Crystal record: LiCdInTe2Se (P1)

This crystal was built from LiCdInSe3 (Cm; itself a constructed crystal) by replacing 66.7% of the Se by Te in an ordered pattern, then rearranging the Te and Se atoms into a pattern of space group P1.

Method
HSE06: hybrid DFT (our DFT code), gave the structure
G0W0@HSE06: many-body GW (VASP), at the HSE06 geometry

Computing times, on virtual CPUs of a shared AMD EPYC server
Method | k-points | One run
HSE06 (our DFT code) | 4×4×4 | 3.8 min on 6 CPUs
HSE06 (VASP) | 2×2×2 | not given
r2SCAN (our DFT code) | 4×4×4 | 2.4 min on 2 CPUs
LAK (VASP) | 4×4×4 | not given
G0W0@HSE06 (VASP) | 2×2×1 | not given
evGW@r2SCAN (VASP) | 2×2×1 | not given
One run is the wall time to compute the 12-atom cell from scratch, at fixed geometry with those k-points, plus any analysis of its bands, orbitals and charges, which differs between methods. Semilocal runs correct the energies, forces and stresses of HSE06 (VASP) for a coarse k-mesh, and a single run's time leaves them out.

The G0W0@HSE06 gap is rough, as its basis and k-mesh aren't fully converged. Spin-orbit coupling is left out of the properties listed below, though the crystal holds Te.

Properties
Method | Band gap (eV) | Formation energy (eV/atom) | Volume per atom (Å³)
HSE06 | 1.71 | −0.770 | 31.43
G0W0@HSE06 | 2.09 | n/a | n/a

In HSE06 the gap is direct in this ordered cell; the valence edge is mainly Te p. evGW@r2SCAN tends to overestimate gaps. The self-consistent evGW@r2SCAN in the program VASP gives a band gap of 2.12 eV. PBEsol in our DFT code disagrees on the band gap, giving 0.89 eV. Local-orbital vdW-DF-cx in the program SIESTA disagrees on the band gap, giving 0.92 eV. The hybrid DD-r2SCANH in the program VASP has no result, as it needs a permittivity, and no sound one was reached.

Stability
At 0 K, PBEsol in our DFT code finds no imaginary vibration at the zone centre. In HSE06 another ordering, of space group Cm, lies 12 meV/atom lower.

Structure
Triclinic, P1 (No. 1), with a = 7.732 Å, b = 7.733 Å, c = 7.737 Å, α = 99.8°, β = 99.7°, γ = 119.9°
Li (0.474, 0.469, 0.489), (0.007, 0.034, 0.019)
Te (0.467, 0.789, 0.370), (0.647, 0.646, 0.856), (0.289, 0.971, 0.877), (0.789, 0.459, 0.370)
Se (0.979, 0.300, 0.862), (0.126, 0.134, 0.366)
Cd (0.689, 0.345, 0.982), (0.168, 0.855, 0.489)
In (0.344, 0.670, 0.979), (0.861, 0.177, 0.494)